Relaxed structures from a DFT study of SiH2Cl2 adsorbed on W(110), with half a layer of O in threefold hollows (2×1)

They can include metastable forms and reference structures, such as a clean host or a free molecule. Learned potentials proposed many of the starting structures, and made any amorphous part.

A slab (Cl2H2O8SiW64), relaxed in r2SCAN+rVV10 with the first 32 atoms held:
77
Lattice="10.9511 0 0 -3.6504 10.3248 0 0 0 29" pbc="T T F"
W 0.913 1.291 5
W 3.65 1.291 5
W 6.388 1.291 5
W 9.126 1.291 5
W 0 3.872 5
W 2.738 3.872 5
W 5.476 3.872 5
W 8.213 3.872 5
W -0.913 6.453 5
W 1.825 6.453 5
W 4.563 6.453 5
W 7.301 6.453 5
W -1.825 9.034 5
W 0.913 9.034 5
W 3.65 9.034 5
W 6.388 9.034 5
W 0 0 7.235
W 2.738 0 7.235
W 5.476 0 7.235
W 8.213 0 7.235
W -0.913 2.581 7.235
W 1.825 2.581 7.235
W 4.563 2.581 7.235
W 7.301 2.581 7.235
W -1.825 5.162 7.235
W 0.913 5.162 7.235
W 3.65 5.162 7.235
W 6.388 5.162 7.235
W -2.738 7.744 7.235
W 0 7.744 7.235
W 2.738 7.744 7.235
W 5.476 7.744 7.235
W 9.104 1.304 9.447
W 8.194 3.88 9.45
W 7.287 6.473 9.444
W 6.371 9.061 9.447
W 0.906 1.297 9.493
W 3.641 1.303 9.48
W 6.363 1.309 9.513
W 0 3.879 9.492
W 2.738 3.875 9.481
W 5.454 3.896 9.523
W -0.92 6.462 9.488
W 1.825 6.457 9.474
W 4.569 6.479 9.487
W -1.832 9.043 9.493
W 0.896 9.043 9.456
W 3.639 9.055 9.496
W 9.915 2.648 11.644
W 9.016 5.245 11.639
W 8.117 7.822 11.647
W 5.381 0.059 11.67
W 10.838 0.073 11.651
W 1.803 2.531 11.697
W 7.313 2.548 11.707
W 0.877 5.104 11.699
W 6.413 5.141 11.697
W 0.008 7.708 11.711
W 5.486 7.716 11.68
W 2.632 7.827 11.669
W -0.903 10.279 11.705
W 4.566 10.293 11.712
W 4.438 2.638 11.79
W 3.526 5.215 11.796
O 1.317 0.873 12.838
O 0.392 3.442 12.842
O -0.498 6.055 12.849
O -1.417 8.633 12.846
O 6.783 0.891 12.861
O 6.033 3.53 12.891
O 5.177 6.147 12.898
H 2.656 6.324 12.943
O 4.104 8.666 12.853
Si 3.522 4.383 14.218
Cl 3.835 2.219 14.354
H 4.642 4.85 15.058
Cl 1.836 4.651 15.379

A slab (Cl2H2O8SiW64), relaxed in r2SCAN+rVV10 with the first 32 atoms held:
77
Lattice="10.9511 0 0 -3.6504 10.3248 0 0 0 29" pbc="T T F"
W 0.913 1.291 5
W 3.65 1.291 5
W 6.388 1.291 5
W 9.126 1.291 5
W 0 3.872 5
W 2.738 3.872 5
W 5.476 3.872 5
W 8.213 3.872 5
W -0.913 6.453 5
W 1.825 6.453 5
W 4.563 6.453 5
W 7.301 6.453 5
W -1.825 9.034 5
W 0.913 9.034 5
W 3.65 9.034 5
W 6.388 9.034 5
W 0 0 7.235
W 2.738 0 7.235
W 5.476 0 7.235
W 8.213 0 7.235
W -0.913 2.581 7.235
W 1.825 2.581 7.235
W 4.563 2.581 7.235
W 7.301 2.581 7.235
W -1.825 5.162 7.235
W 0.913 5.162 7.235
W 3.65 5.162 7.235
W 6.388 5.162 7.235
W -2.738 7.744 7.235
W 0 7.744 7.235
W 2.738 7.744 7.235
W 5.476 7.744 7.235
W 0.903 1.3 9.499
W 3.632 1.302 9.459
W 6.378 1.301 9.499
W 9.107 1.303 9.461
W -0.009 3.881 9.499
W 2.721 3.884 9.462
W 5.465 3.883 9.501
W 8.195 3.883 9.461
W -0.921 6.462 9.499
W 1.808 6.465 9.462
W 4.551 6.462 9.504
W 7.283 6.464 9.46
W -1.834 9.043 9.499
W 0.894 9.046 9.459
W 3.641 9.045 9.5
W 6.371 9.046 9.459
W 5.378 0.087 11.661
W 10.854 0.083 11.662
W 1.84 2.554 11.712
W 7.314 2.557 11.718
W 4.464 2.664 11.663
W 9.938 2.662 11.663
W 0.923 5.137 11.712
W 6.404 5.137 11.716
W 3.548 5.243 11.675
W 9.023 5.243 11.663
W 0.013 7.719 11.713
W 5.495 7.721 11.713
W 2.638 7.83 11.661
W 8.115 7.827 11.662
W -0.895 10.299 11.716
W 4.578 10.302 11.716
O 1.336 0.906 12.856
O 6.809 0.906 12.859
O 0.425 3.486 12.854
O 5.894 3.489 12.861
O -0.49 6.068 12.853
O 4.998 6.079 12.859
O -1.401 8.65 12.858
O 4.084 8.651 12.858
Cl 2.726 4.841 15.05
Cl 1.58 7.98 15.1
H 4.354 7.21 15.327
Si 3.047 6.727 15.791
H 2.925 6.654 17.257

A slab (Cl2H2O8SiW64), relaxed in r2SCAN+rVV10 with the first 32 atoms held:
77
Lattice="10.9511 0 0 -3.6504 10.3248 0 0 0 29" pbc="T T F"
W 0.913 1.291 5
W 3.65 1.291 5
W 6.388 1.291 5
W 9.126 1.291 5
W 0 3.872 5
W 2.738 3.872 5
W 5.476 3.872 5
W 8.213 3.872 5
W -0.913 6.453 5
W 1.825 6.453 5
W 4.563 6.453 5
W 7.301 6.453 5
W -1.825 9.034 5
W 0.913 9.034 5
W 3.65 9.034 5
W 6.388 9.034 5
W 0 0 7.235
W 2.738 0 7.235
W 5.476 0 7.235
W 8.213 0 7.235
W -0.913 2.581 7.235
W 1.825 2.581 7.235
W 4.563 2.581 7.235
W 7.301 2.581 7.235
W -1.825 5.162 7.235
W 0.913 5.162 7.235
W 3.65 5.162 7.235
W 6.388 5.162 7.235
W -2.738 7.744 7.235
W 0 7.744 7.235
W 2.738 7.744 7.235
W 5.476 7.744 7.235
W 0.904 1.301 9.498
W 3.632 1.3 9.459
W 6.377 1.301 9.501
W 9.106 1.304 9.462
W -0.009 3.88 9.498
W 2.723 3.886 9.467
W 5.462 3.885 9.503
W 8.194 3.882 9.459
W -0.921 6.462 9.497
W 1.812 6.462 9.464
W 4.552 6.461 9.507
W 7.283 6.465 9.458
W -1.834 9.043 9.498
W 0.895 9.045 9.459
W 3.642 9.045 9.498
W 6.371 9.051 9.455
W 5.377 0.082 11.666
W 10.851 0.083 11.661
W 1.835 2.55 11.707
W 7.312 2.557 11.719
W 4.463 2.655 11.658
W 9.933 2.661 11.665
W 0.911 5.134 11.706
W 6.404 5.137 11.708
W 3.533 5.228 11.71
W 9.017 5.246 11.661
W 0.018 7.718 11.716
W 5.495 7.727 11.705
W 2.642 7.829 11.655
W 8.119 7.829 11.658
W -0.896 10.297 11.715
W 4.576 10.303 11.717
O 1.334 0.904 12.852
O 6.807 0.906 12.861
O 0.426 3.486 12.853
O 5.891 3.487 12.861
O -0.492 6.066 12.853
O 5.039 6.102 12.869
O -1.403 8.649 12.856
O 4.077 8.649 12.856
Cl 2.939 4.819 14.63
H 4.41 7.26 15.227
H 5.768 5.158 15.252
Si 4.506 5.836 15.571
Cl 4.158 5.631 17.573

A slab (Cl2H2O8SiW64), relaxed in r2SCAN+rVV10 with the first 32 atoms held:
77
Lattice="10.9511 0 0 -3.6504 10.3248 0 0 0 29" pbc="T T F"
W 0.913 1.291 5
W 3.65 1.291 5
W 6.388 1.291 5
W 9.126 1.291 5
W 0 3.872 5
W 2.738 3.872 5
W 5.476 3.872 5
W 8.213 3.872 5
W -0.913 6.453 5
W 1.825 6.453 5
W 4.563 6.453 5
W 7.301 6.453 5
W -1.825 9.034 5
W 0.913 9.034 5
W 3.65 9.034 5
W 6.388 9.034 5
W 0 0 7.235
W 2.738 0 7.235
W 5.476 0 7.235
W 8.213 0 7.235
W -0.913 2.581 7.235
W 1.825 2.581 7.235
W 4.563 2.581 7.235
W 7.301 2.581 7.235
W -1.825 5.162 7.235
W 0.913 5.162 7.235
W 3.65 5.162 7.235
W 6.388 5.162 7.235
W -2.738 7.744 7.235
W 0 7.744 7.235
W 2.738 7.744 7.235
W 5.476 7.744 7.235
W 0.902 1.301 9.501
W 3.632 1.302 9.462
W 6.379 1.3 9.499
W 9.109 1.302 9.462
W -0.011 3.881 9.504
W 2.72 3.882 9.461
W 5.467 3.881 9.499
W 8.197 3.883 9.463
W -0.922 6.463 9.499
W 1.808 6.466 9.459
W 4.553 6.463 9.498
W 7.283 6.464 9.46
W -1.835 9.045 9.499
W 0.894 9.047 9.46
W 3.641 9.044 9.498
W 6.37 9.045 9.459
W 5.374 0.081 11.663
W 10.852 0.081 11.663
W 1.841 2.556 11.717
W 7.309 2.555 11.711
W 4.461 2.665 11.665
W 9.935 2.657 11.675
W 0.931 5.14 11.713
W 6.399 5.138 11.712
W 3.552 5.246 11.662
W 9.022 5.246 11.666
W 0.016 7.722 11.714
W 5.492 7.718 11.716
W 2.64 7.828 11.662
W 8.115 7.828 11.662
W -0.9 10.301 11.719
W 4.577 10.297 11.711
O 1.329 0.907 12.86
O 6.811 0.903 12.852
O 0.433 3.5 12.855
O 5.905 3.489 12.861
O -0.477 6.079 12.851
O 4.985 6.068 12.858
O -1.405 8.649 12.858
O 4.073 8.65 12.856
H 8.445 4.99 14.332
Cl 9.094 2.277 14.971
Si 8.973 4.256 15.51
Cl -0.145 4.975 15.998
H 8.083 4.349 16.679

A slab (Cl2H2O8SiW64), relaxed in r2SCAN+rVV10 with the first 32 atoms held:
77
Lattice="10.9511 0 0 -3.6504 10.3248 0 0 0 29" pbc="T T F"
W 0.913 1.291 5
W 3.65 1.291 5
W 6.388 1.291 5
W 9.126 1.291 5
W 0 3.872 5
W 2.738 3.872 5
W 5.476 3.872 5
W 8.213 3.872 5
W -0.913 6.453 5
W 1.825 6.453 5
W 4.563 6.453 5
W 7.301 6.453 5
W -1.825 9.034 5
W 0.913 9.034 5
W 3.65 9.034 5
W 6.388 9.034 5
W 0 0 7.235
W 2.738 0 7.235
W 5.476 0 7.235
W 8.213 0 7.235
W -0.913 2.581 7.235
W 1.825 2.581 7.235
W 4.563 2.581 7.235
W 7.301 2.581 7.235
W -1.825 5.162 7.235
W 0.913 5.162 7.235
W 3.65 5.162 7.235
W 6.388 5.162 7.235
W -2.738 7.744 7.235
W 0 7.744 7.235
W 2.738 7.744 7.235
W 5.476 7.744 7.235
W 3.633 1.296 9.441
W 2.725 3.887 9.446
W 1.808 6.465 9.445
W 0.899 9.045 9.442
W 0.893 1.311 9.517
W 6.39 1.288 9.484
W 9.123 1.293 9.492
W -0.011 3.888 9.516
W 5.47 3.877 9.486
W 8.207 3.877 9.477
W -0.916 6.461 9.501
W 4.564 6.457 9.493
W 7.29 6.459 9.467
W 3.639 9.033 9.485
W 6.367 9.047 9.468
W -1.843 9.053 9.498
W 5.38 0.087 11.636
W 4.457 2.658 11.629
W 3.559 5.253 11.648
W 2.651 7.83 11.637
W 8.125 7.862 11.644
W 10.877 0.031 11.745
W 7.264 2.543 11.686
W 1.843 2.557 11.695
W 0.946 5.141 11.696
W 6.404 5.149 11.734
W 9.045 5.227 11.716
W 0.02 7.716 11.7
W 5.484 7.713 11.706
W -0.886 10.306 11.693
W 9.914 2.699 11.794
W 4.575 10.306 11.754
O 5.86 3.458 12.841
O -1.383 8.648 12.849
O 1.43 0.928 12.869
O 6.761 0.88 12.854
O 0.557 3.516 12.898
O -0.394 6.098 12.871
O 4.97 6.068 12.851
O 4.057 8.594 12.86
Cl 9.681 0.456 13.858
Si 8.809 3.301 14.081
Cl 7.919 5.36 14.105
H 7.689 2.596 14.747
H -1.07 3.524 15.079

A slab (Cl2H2O8SiW64), relaxed in r2SCAN+rVV10 with the first 32 atoms held:
77
Lattice="10.9511 0 0 -3.6504 10.3248 0 0 0 29" pbc="T T F"
W 0.913 1.291 5
W 3.65 1.291 5
W 6.388 1.291 5
W 9.126 1.291 5
W 0 3.872 5
W 2.738 3.872 5
W 5.476 3.872 5
W 8.213 3.872 5
W -0.913 6.453 5
W 1.825 6.453 5
W 4.563 6.453 5
W 7.301 6.453 5
W -1.825 9.034 5
W 0.913 9.034 5
W 3.65 9.034 5
W 6.388 9.034 5
W 0 0 7.235
W 2.738 0 7.235
W 5.476 0 7.235
W 8.213 0 7.235
W -0.913 2.581 7.235
W 1.825 2.581 7.235
W 4.563 2.581 7.235
W 7.301 2.581 7.235
W -1.825 5.162 7.235
W 0.913 5.162 7.235
W 3.65 5.162 7.235
W 6.388 5.162 7.235
W -2.738 7.744 7.235
W 0 7.744 7.235
W 2.738 7.744 7.235
W 5.476 7.744 7.235
W 9.109 1.302 9.449
W 8.195 3.88 9.447
W 6.372 9.055 9.45
W 0.905 1.299 9.491
W 3.636 1.299 9.46
W 6.374 1.299 9.499
W -0.008 3.883 9.493
W 2.725 3.882 9.475
W 5.455 3.889 9.509
W -0.919 6.462 9.491
W 1.819 6.455 9.481
W 4.563 6.466 9.5
W 7.282 6.468 9.454
W -1.836 9.044 9.498
W 0.899 9.042 9.461
W 3.642 9.041 9.501
W 10.859 0.091 11.65
W 9.933 2.671 11.644
W 9.011 5.243 11.645
W 5.379 0.09 11.67
W 1.808 2.55 11.707
W 4.471 2.648 11.684
W 7.309 2.561 11.701
W 0.892 5.148 11.732
W 6.396 5.145 11.709
W 0.011 7.729 11.713
W 5.487 7.721 11.693
W 2.645 7.823 11.676
W 8.117 7.834 11.657
W -0.893 10.301 11.717
W 4.581 10.309 11.708
W 3.51 5.242 11.797
H 3.31 3.535 12.838
O -0.545 6.087 12.831
O 4.093 8.681 12.842
O 1.331 0.883 12.858
O 6.809 0.906 12.852
O 0.4 3.46 12.851
O 5.941 3.483 12.855
O 5.123 6.127 12.908
O -1.411 8.655 12.851
Si 2.852 5.752 14.323
H 3.118 7.173 14.645
Cl 1.051 5.365 15.258
Cl 4.199 4.635 15.425

A slab (Cl2H2O8SiW64), relaxed in r2SCAN+rVV10 with the first 32 atoms held:
77
Lattice="10.9511 0 0 -3.6504 10.3248 0 0 0 29" pbc="T T F"
W 0.913 1.291 5
W 3.65 1.291 5
W 6.388 1.291 5
W 9.126 1.291 5
W 0 3.872 5
W 2.738 3.872 5
W 5.476 3.872 5
W 8.213 3.872 5
W -0.913 6.453 5
W 1.825 6.453 5
W 4.563 6.453 5
W 7.301 6.453 5
W -1.825 9.034 5
W 0.913 9.034 5
W 3.65 9.034 5
W 6.388 9.034 5
W 0 0 7.235
W 2.738 0 7.235
W 5.476 0 7.235
W 8.213 0 7.235
W -0.913 2.581 7.235
W 1.825 2.581 7.235
W 4.563 2.581 7.235
W 7.301 2.581 7.235
W -1.825 5.162 7.235
W 0.913 5.162 7.235
W 3.65 5.162 7.235
W 6.388 5.162 7.235
W -2.738 7.744 7.235
W 0 7.744 7.235
W 2.738 7.744 7.235
W 5.476 7.744 7.235
W 0.903 1.3 9.498
W 3.633 1.302 9.461
W 6.378 1.301 9.499
W 9.107 1.302 9.461
W -0.009 3.882 9.498
W 2.721 3.883 9.462
W 5.464 3.881 9.503
W 8.195 3.883 9.46
W -0.921 6.463 9.499
W 1.808 6.464 9.461
W 4.553 6.462 9.502
W 7.283 6.466 9.46
W -1.834 9.044 9.499
W 0.894 9.045 9.459
W 3.641 9.044 9.499
W 6.37 9.047 9.461
W 5.376 0.082 11.66
W 10.85 0.085 11.664
W 1.833 2.554 11.704
W 7.314 2.556 11.715
W 4.459 2.659 11.675
W 9.935 2.663 11.661
W 0.925 5.139 11.714
W 6.407 5.14 11.713
W 3.55 5.243 11.671
W 9.026 5.247 11.661
W 0.017 7.718 11.717
W 5.492 7.722 11.716
W 2.64 7.828 11.661
W 8.116 7.828 11.662
W -0.897 10.299 11.713
W 4.576 10.301 11.719
O 1.342 0.907 12.858
O 6.805 0.907 12.86
O 0.425 3.486 12.856
O 5.907 3.5 12.853
O -0.491 6.069 12.857
O 4.995 6.078 12.853
O 4.071 8.65 12.858
O -1.403 8.65 12.857
Cl 4.016 1.93 15.105
Cl 2.697 5.009 15.117
H 1.204 2.545 15.259
Si 2.464 3.084 15.786
H 2.535 3.112 17.256

A slab (Cl2H2O8SiW64), relaxed in r2SCAN+rVV10 with the first 32 atoms held:
77
Lattice="10.9511 0 0 -3.6504 10.3248 0 0 0 29" pbc="T T F"
W 0.913 1.291 5
W 3.65 1.291 5
W 6.388 1.291 5
W 9.126 1.291 5
W 0 3.872 5
W 2.738 3.872 5
W 5.476 3.872 5
W 8.213 3.872 5
W -0.913 6.453 5
W 1.825 6.453 5
W 4.563 6.453 5
W 7.301 6.453 5
W -1.825 9.034 5
W 0.913 9.034 5
W 3.65 9.034 5
W 6.388 9.034 5
W 0 0 7.235
W 2.738 0 7.235
W 5.476 0 7.235
W 8.213 0 7.235
W -0.913 2.581 7.235
W 1.825 2.581 7.235
W 4.563 2.581 7.235
W 7.301 2.581 7.235
W -1.825 5.162 7.235
W 0.913 5.162 7.235
W 3.65 5.162 7.235
W 6.388 5.162 7.235
W -2.738 7.744 7.235
W 0 7.744 7.235
W 2.738 7.744 7.235
W 5.476 7.744 7.235
W 0.903 1.301 9.499
W 3.632 1.3 9.459
W 6.378 1.3 9.5
W 9.107 1.303 9.462
W -0.009 3.881 9.5
W 2.721 3.884 9.463
W 5.465 3.883 9.5
W 8.195 3.882 9.46
W -0.922 6.462 9.499
W 1.809 6.463 9.463
W 4.552 6.461 9.503
W 7.283 6.464 9.46
W -1.835 9.043 9.499
W 0.895 9.045 9.46
W 3.641 9.045 9.498
W 6.371 9.048 9.458
W 5.378 0.082 11.665
W 10.852 0.084 11.663
W 1.838 2.553 11.71
W 7.315 2.557 11.718
W 4.463 2.657 11.657
W 9.937 2.663 11.665
W 0.92 5.136 11.713
W 6.405 5.137 11.714
W 3.542 5.236 11.684
W 9.023 5.246 11.662
W 0.017 7.718 11.717
W 5.495 7.726 11.709
W 2.64 7.828 11.659
W 8.117 7.828 11.661
W -0.897 10.299 11.716
W 4.577 10.303 11.716
O 1.335 0.907 12.855
O 6.808 0.907 12.859
O 0.427 3.488 12.857
O 5.889 3.485 12.853
O -0.492 6.068 12.856
O 5.006 6.093 12.851
O -1.403 8.651 12.857
O 4.076 8.651 12.857
Cl 3.085 4.633 14.899
H 4.229 7.27 15.212
Cl 6.303 5.303 15.707
Si 4.375 5.948 15.837
H 3.988 5.932 17.258

A slab (Cl2H2O8SiW64), relaxed in rev-vdW-DF2 with the first 32 atoms held:
77
Lattice="10.9873 0 0 -3.6624 10.3589 0 0 0 29.0957" pbc="T T F"
W 0.916 1.295 5.017
W 3.662 1.295 5.017
W 6.409 1.295 5.017
W 9.156 1.295 5.017
W 0 3.885 5.017
W 2.747 3.885 5.017
W 5.494 3.885 5.017
W 8.24 3.885 5.017
W -0.916 6.474 5.017
W 1.831 6.474 5.017
W 4.578 6.474 5.017
W 7.325 6.474 5.017
W -1.831 9.064 5.017
W 0.916 9.064 5.017
W 3.662 9.064 5.017
W 6.409 9.064 5.017
W 0 0 7.259
W 2.747 0 7.259
W 5.494 0 7.259
W 8.24 0 7.259
W -0.916 2.59 7.259
W 1.831 2.59 7.259
W 4.578 2.59 7.259
W 7.325 2.59 7.259
W -1.831 5.179 7.259
W 0.916 5.179 7.259
W 3.662 5.179 7.259
W 6.409 5.179 7.259
W -2.747 7.77 7.259
W 0 7.77 7.259
W 2.747 7.77 7.259
W 5.494 7.77 7.259
W 0.905 1.305 9.528
W 3.644 1.308 9.488
W 6.399 1.306 9.529
W 9.137 1.309 9.489
W -0.01 3.894 9.528
W 2.729 3.898 9.491
W 5.482 3.895 9.529
W 8.221 3.897 9.489
W -0.925 6.484 9.528
W 1.813 6.487 9.49
W 4.566 6.483 9.532
W 7.306 6.487 9.489
W -1.841 9.074 9.528
W 0.897 9.078 9.488
W 3.651 9.074 9.529
W 6.391 9.078 9.488
W 5.391 0.093 11.698
W 10.885 0.09 11.7
W 1.84 2.568 11.744
W 7.333 2.571 11.749
W 4.474 2.68 11.701
W 9.966 2.678 11.7
W 0.92 5.158 11.743
W 6.419 5.159 11.747
W 3.555 5.267 11.711
W 9.048 5.267 11.701
W 0.007 7.748 11.744
W 5.507 7.753 11.743
W 2.641 7.862 11.699
W 8.137 7.86 11.7
W -0.905 10.338 11.748
W 4.588 10.34 11.748
O 1.342 0.913 12.901
O 6.834 0.913 12.903
O 0.427 3.502 12.898
O 5.917 3.505 12.905
O -0.49 6.092 12.897
O 5.015 6.105 12.902
O -1.404 8.683 12.902
O 4.099 8.684 12.902
Cl 2.761 4.825 15.138
Cl 1.585 7.972 15.201
H 4.384 7.223 15.393
Si 3.082 6.725 15.883
H 2.974 6.651 17.358

A slab (Cl2H2O8SiW64), relaxed in vdW-DF2 with the first 32 atoms held:
77
Lattice="11.2424 0 0 -3.7475 10.5994 0 0 0 29.7714" pbc="T T F"
W 0.937 1.325 5.133
W 3.747 1.325 5.133
W 6.558 1.325 5.133
W 9.369 1.325 5.133
W 0 3.975 5.133
W 2.811 3.975 5.133
W 5.622 3.975 5.133
W 8.431 3.975 5.133
W -0.937 6.625 5.133
W 1.873 6.625 5.133
W 4.684 6.625 5.133
W 7.495 6.625 5.133
W -1.874 9.274 5.133
W 0.937 9.274 5.133
W 3.747 9.274 5.133
W 6.558 9.274 5.133
W 0 0 7.428
W 2.811 0 7.428
W 5.622 0 7.428
W 8.431 0 7.428
W -0.937 2.65 7.428
W 1.873 2.65 7.428
W 4.684 2.65 7.428
W 7.495 2.65 7.428
W -1.874 5.299 7.428
W 0.937 5.299 7.428
W 3.747 5.299 7.428
W 6.558 5.299 7.428
W -2.811 7.95 7.428
W 0 7.95 7.428
W 2.811 7.95 7.428
W 5.622 7.95 7.428
W 3.728 1.338 9.711
W 9.349 1.338 9.712
W 2.792 3.988 9.711
W 8.412 3.988 9.712
W 1.855 6.638 9.71
W 7.476 6.637 9.712
W 0.917 9.289 9.71
W 6.539 9.288 9.711
W 0.929 1.335 9.753
W 6.55 1.336 9.754
W -0.008 3.985 9.754
W 5.613 3.985 9.754
W -0.944 6.634 9.753
W 4.675 6.634 9.755
W -1.882 9.284 9.753
W 3.739 9.285 9.753
W 5.507 0.093 11.974
W 11.127 0.091 11.975
W 1.903 2.618 12.024
W 7.523 2.62 12.028
W 4.569 2.741 11.975
W 10.189 2.739 11.975
W 0.963 5.268 12.023
W 6.587 5.269 12.027
W 3.63 5.389 11.977
W 9.251 5.389 11.976
W 0.027 7.919 12.023
W 5.652 7.92 12.024
W 2.694 8.044 11.968
W 8.316 8.041 11.975
W -0.907 10.568 12.027
W 4.713 10.569 12.027
O 1.377 0.923 13.18
O 6.997 0.923 13.182
O 0.442 3.573 13.178
O 6.058 3.574 13.183
O -0.497 6.223 13.177
O 5.128 6.229 13.182
O -1.433 8.872 13.181
O 4.192 8.871 13.181
Cl 2.815 4.99 15.708
Cl 1.638 8.178 15.741
H 4.443 7.404 15.762
Si 3.19 6.934 16.362
H 3.199 6.921 17.831

A slab (Cl2H2O8SiW64), relaxed in rev-vdW-DF2 with the first 32 atoms held:
77
Lattice="10.9873 0 0 -3.6624 10.3589 0 0 0 29.0957" pbc="T T F"
W 0.916 1.295 5.017
W 3.662 1.295 5.017
W 6.409 1.295 5.017
W 9.156 1.295 5.017
W 0 3.885 5.017
W 2.747 3.885 5.017
W 5.494 3.885 5.017
W 8.24 3.885 5.017
W -0.916 6.474 5.017
W 1.831 6.474 5.017
W 4.578 6.474 5.017
W 7.325 6.474 5.017
W -1.831 9.064 5.017
W 0.916 9.064 5.017
W 3.662 9.064 5.017
W 6.409 9.064 5.017
W 0 0 7.259
W 2.747 0 7.259
W 5.494 0 7.259
W 8.24 0 7.259
W -0.916 2.59 7.259
W 1.831 2.59 7.259
W 4.578 2.59 7.259
W 7.325 2.59 7.259
W -1.831 5.179 7.259
W 0.916 5.179 7.259
W 3.662 5.179 7.259
W 6.409 5.179 7.259
W -2.747 7.77 7.259
W 0 7.77 7.259
W 2.747 7.77 7.259
W 5.494 7.77 7.259
W 0.908 1.3 9.526
W 3.643 1.308 9.48
W 6.399 1.306 9.525
W 9.145 1.318 9.478
W -0.018 3.894 9.52
W 2.738 3.887 9.488
W 5.466 3.894 9.525
W 8.219 3.894 9.486
W -0.928 6.485 9.532
W 1.825 6.481 9.492
W 4.567 6.494 9.533
W 7.314 6.486 9.502
W -1.837 9.077 9.529
W 0.907 9.076 9.495
W 3.664 9.087 9.515
W 6.397 9.08 9.482
W 5.396 0.102 11.694
W 10.898 0.064 11.695
W 1.851 2.559 11.749
W 7.322 2.569 11.742
W 4.478 2.689 11.701
W 9.965 2.687 11.694
W 0.901 5.134 11.701
W 6.393 5.17 11.748
W 9.077 5.2 11.734
W -0.034 7.74 11.72
W 5.457 7.77 11.716
W 8.095 7.877 11.733
W -0.899 10.332 11.744
W 4.591 10.346 11.731
W 3.548 5.272 11.798
W 2.6 7.835 11.768
O 1.328 0.901 12.893
O 6.832 0.912 12.891
O 0.429 3.464 12.898
O 5.918 3.476 12.917
O -0.43 6.082 12.882
O 5.065 6.122 12.908
O -1.369 8.706 12.91
O 4.176 8.749 12.916
H 1.923 7.794 13.54
Cl 7.868 6.068 13.708
Si 2.446 6.266 13.975
H 1.187 5.89 14.675
Cl 3.76 6.571 15.546

A slab (Cl2H2O8SiW64), relaxed in vdW-DF2 with the first 32 atoms held:
77
Lattice="11.2424 0 0 -3.7475 10.5994 0 0 0 29.7714" pbc="T T F"
W 0.937 1.325 5.133
W 3.747 1.325 5.133
W 6.558 1.325 5.133
W 9.369 1.325 5.133
W 0 3.975 5.133
W 2.811 3.975 5.133
W 5.622 3.975 5.133
W 8.431 3.975 5.133
W -0.937 6.625 5.133
W 1.873 6.625 5.133
W 4.684 6.625 5.133
W 7.495 6.625 5.133
W -1.874 9.274 5.133
W 0.937 9.274 5.133
W 3.747 9.274 5.133
W 6.558 9.274 5.133
W 0 0 7.428
W 2.811 0 7.428
W 5.622 0 7.428
W 8.431 0 7.428
W -0.937 2.65 7.428
W 1.873 2.65 7.428
W 4.684 2.65 7.428
W 7.495 2.65 7.428
W -1.874 5.299 7.428
W 0.937 5.299 7.428
W 3.747 5.299 7.428
W 6.558 5.299 7.428
W -2.811 7.95 7.428
W 0 7.95 7.428
W 2.811 7.95 7.428
W 5.622 7.95 7.428
W 0.929 1.331 9.747
W 3.726 1.332 9.703
W 6.551 1.334 9.748
W 9.356 1.35 9.696
W -0.02 3.992 9.746
W 2.801 3.976 9.71
W 8.409 3.988 9.711
W 1.875 6.632 9.723
W 7.488 6.63 9.726
W 0.932 9.287 9.714
W 3.749 9.293 9.748
W 6.542 9.293 9.695
W 5.591 3.986 9.755
W -0.939 6.633 9.753
W 4.681 6.642 9.762
W -1.881 9.285 9.752
W 5.515 0.087 11.971
W 11.145 0.076 11.963
W 1.902 2.614 12.026
W 7.5 2.61 12.013
W 4.562 2.744 11.973
W 10.177 2.753 11.961
W 0.927 5.25 11.975
W 6.573 5.28 12.04
W 9.265 5.313 12.042
W -0.011 7.912 11.992
W 5.629 7.938 11.991
W 8.298 8.084 11.964
W -0.894 10.574 12.026
W 4.726 10.579 12.006
W 3.611 5.373 12.093
W 2.653 8.008 12.052
O 1.36 0.912 13.172
O 6.991 0.915 13.166
O 0.433 3.538 13.176
O 6.032 3.522 13.187
O -0.432 6.237 13.167
O 5.2 6.271 13.181
O -1.418 8.884 13.171
O 4.297 8.949 13.185
H 2.18 7.819 13.967
Cl 8.061 5.825 14.2
Si 2.572 6.316 14.379
H 1.305 5.936 15.037
Cl 3.915 6.553 15.965
